Relaxed crystal structures

GdNb2O6 (P-1), relaxed in r2SCAN:
{"group": "P-1", "cell": {"a": 5.431, "b": 6.84, "c": 7.706, "alpha": 74.06, "beta": 69.77, "gamma": 69.93}, "sites": [["Gd", "2i", 0.0162, 0.0194, 0.2303], ["Nb", "2i", 0.2538, 0.367, 0.3476], ["Nb", "2i", 0.2773, 0.3827, 0.8364], ["O", "2i", 0.1386, 0.3871, 0.1218], ["O", "2i", 0.1653, 0.4347, 0.5976], ["O", "2i", 0.1892, 0.1126, 0.9097], ["O", "2i", 0.1973, 0.1021, 0.4414], ["O", "2i", 0.3416, 0.6902, 0.2308], ["O", "2i", 0.3661, 0.6947, 0.7432]]}

SnTa2O6 (P31m), relaxed in r2SCAN:
{"group": "P31m", "cell": {"a": 5.315, "c": 5.268}, "sites": [["Sn", "1a", 0, 0, 0.069], ["Ta", "2b", "1/3", "2/3", 0.5322], ["O", "3c", 0.3665, 0, 0.3204], ["O", "3c", 0.6088, 0, 0.7346]]}

SnTa2O6 (C2), relaxed in r2SCAN:
{"group": "C2", "cell": {"a": 5.304, "b": 9.274, "c": 5.191, "beta": 89.64}, "sites": [["Sn", "2a", 0, 0.035, 0], ["Ta", "2b", 0, 0.3464, 0.5], ["Ta", "2b", 0, 0.6774, 0.5], ["O", "4c", 0.3797, 0.0099, 0.2909], ["O", "4c", 0.8131, 0.1986, 0.2836], ["O", "4c", 0.8059, 0.814, 0.2923]]}

SnTa2O6 (P21/m), relaxed in r2SCAN:
{"group": "P2_1/m", "cell": {"a": 5.269, "b": 9.341, "c": 5.524, "beta": 93.05}, "sites": [["Sn", "2e", 0.2207, 0.25, 0.0998], ["Ta", "4f", 0.2373, 0.5842, 0.4724], ["O", "2e", 0.6798, 0.25, 0.7224], ["O", "2e", 0.896, 0.25, 0.3327], ["O", "4f", 0.0614, 0.03, 0.7181], ["O", "4f", 0.4202, 0.0826, 0.3329]]}

SnTa2O6 (C2), relaxed in r2SCAN:
{"group": "C2", "cell": {"a": 9.979, "b": 3.869, "c": 7.535, "beta": 114.68}, "sites": [["Sn", "2a", 0, 0.1, 0], ["Ta", "4c", 0.1754, 0.0103, 0.6155], ["O", "4c", 0.012, 0.0188, 0.6744], ["O", "4c", 0.3012, 0.0089, 0.4373], ["O", "4c", 0.3254, -0.0104, 0.8608]]}

SnTa2O6 (P-1), relaxed in r2SCAN:
{"group": "P-1", "cell": {"a": 5.285, "b": 7.609, "c": 7.872, "alpha": 93.16, "beta": 101.19, "gamma": 69.11}, "sites": [["Sn", "2i", 0.8051, 0.8077, 0.4195], ["Ta", "2i", 0.2939, 0.681, 0.0967], ["Ta", "2i", 0.3218, 0.172, 0.1119], ["O", "2i", -0.0552, 0.7621, 0.1601], ["O", "2i", -0.0321, 0.2759, 0.1495], ["O", "2i", 0.6061, 0.594, 0.926], ["O", "2i", 0.6538, 0.0844, 0.97], ["O", "2i", 0.5112, 0.6883, 0.3073], ["O", "2i", 0.5125, 0.0817, 0.3305]]}

BaNb2O6 (C2/m), relaxed in r2SCANh:
{"group": "C2/m", "cell": {"a": 9.896, "b": 3.901, "c": 7.837, "beta": 111.88}, "sites": [["Ba", "2a", 0, 0, 0], ["Nb", "4i", 0.1744, 0, 0.6137], ["O", "4i", 0.0084, 0, 0.6653], ["O", "4i", 0.3021, 0, 0.4374], ["O", "4i", 0.31, 0, 0.8439]]}

BaNb2O6 (C2/m), relaxed in r2SCAN:
{"group": "C2/m", "cell": {"a": 9.911, "b": 3.91, "c": 7.852, "beta": 111.84}, "sites": [["Ba", "2a", 0, 0, 0], ["Nb", "4i", 0.1745, 0, 0.6141], ["O", "4i", 0.0082, 0, 0.6655], ["O", "4i", 0.3022, 0, 0.4372], ["O", "4i", 0.3103, 0, 0.8448]]}

SnTa2O6 (Pnma), relaxed in r2SCAN:
{"group": "Pnma", "cell": {"a": 10.904, "b": 7.54, "c": 5.944}, "sites": [["Sn", "4c", 0.0439, 0.25, 0.4518], ["Ta", "8d", 0.1471, 0.994, 0.0209], ["O", "8d", 0.9814, 0.0512, 0.2008], ["O", "8d", 0.2133, 0.0523, 0.3334], ["O", "4c", 0.1551, 0.25, 0.9666], ["O", "4c", 0.8551, 0.25, 0.8784]]}

PbPa2O6 (P-31m), relaxed in r2SCANh:
{"group": "P-31m", "cell": {"a": 6.018, "c": 4.896}, "sites": [["Pb", "1a", 0, 0, 0], ["Pa", "2d", "1/3", "2/3", 0.5], ["O", "6k", 0.368, 0, 0.2856]]}

GeTa2O6 (C2/c), relaxed in r2SCANh:
{"group": "C2/c", "cell": {"a": 16.817, "b": 4.854, "c": 5.518, "beta": 90.38}, "sites": [["Ge", "4e", 0, 0.1861, 0.25], ["Ta", "8f", 0.1681, 0.2463, 0.6678], ["O", "8f", 0.0686, 0.0793, 0.6037], ["O", "8f", 0.1423, 0.4552, 0.9374], ["O", "8f", 0.218, 0.0645, 0.3511]]}

GeTa2O6 (P1), relaxed in r2SCANh:
{"group": "P1", "cell": {"a": 5.371, "b": 3.869, "c": 7.404, "alpha": 93.69, "beta": 115.15, "gamma": 66.96}, "sites": [["Ge", "1a", 0.002, 0.161, 0.4724], ["Ta", "1a", 0.3519, 0.8719, 0.1255], ["Ta", "1a", 0.6249, 0.1938, 0.8777], ["O", "1a", 0.0532, 0.0694, 0.2158], ["O", "1a", 0.9764, -0.0049, 0.8521], ["O", "1a", 0.5898, 0.7202, 0.9351], ["O", "1a", 0.399, 0.3292, 0.0691], ["O", "1a", 0.6989, 0.659, 0.3588], ["O", "1a", 0.3435, 0.3037, 0.6189]]}

SnTa2O6 (P-1), relaxed in r2SCAN:
{"group": "P-1", "cell": {"a": 5.382, "b": 7.61, "c": 8.921, "alpha": 101.82, "beta": 117.03, "gamma": 110.54}, "sites": [["Sn", "2i", 0.7445, 0.8188, 0.5327], ["Ta", "2i", 0.3567, 0.8617, 0.0946], ["Ta", "2i", 0.392, 0.3781, 0.1148], ["O", "2i", 0.0726, 0.8064, 0.1608], ["O", "2i", 0.0798, 0.2874, 0.1678], ["O", "2i", 0.5512, 0.8685, 0.9201], ["O", "2i", 0.6252, 0.3976, 0.9683], ["O", "2i", 0.7257, 0.5726, 0.3535], ["O", "2i", 0.7507, 0.9834, 0.3377]]}

SnTa2O6 (C2/c), relaxed in r2SCANh:
{"group": "C2/c", "cell": {"a": 18.321, "b": 4.831, "c": 5.563, "beta": 107.26}, "sites": [["Sn", "4e", 0, 0.2289, 0.25], ["Ta", "8f", 0.1704, 0.2416, 0.0834], ["O", "8f", 0.073, 0.0818, 0.9782], ["O", "8f", 0.146, 0.4601, 0.3275], ["O", "8f", 0.2189, 0.0594, 0.8261]]}

GeTa2O6 (Cc), relaxed in r2SCAN:
{"group": "Cc", "cell": {"a": 18.134, "b": 4.835, "c": 5.555, "beta": 108.69}, "sites": [["Ge", "4a", 0.0054, 0.1887, 0.227], ["Ta", "4a", 0.1709, 0.2448, 0.097], ["Ta", "4a", 0.8328, 0.2435, 0.4432], ["O", "4a", 0.0679, 0.0782, 0.986], ["O", "4a", 0.9298, 0.0808, 0.5671], ["O", "4a", 0.1434, 0.4603, 0.3339], ["O", "4a", 0.8547, 0.4572, 0.1933], ["O", "4a", 0.2172, 0.0604, 0.8377], ["O", "4a", 0.7805, 0.0621, 0.6956]]}
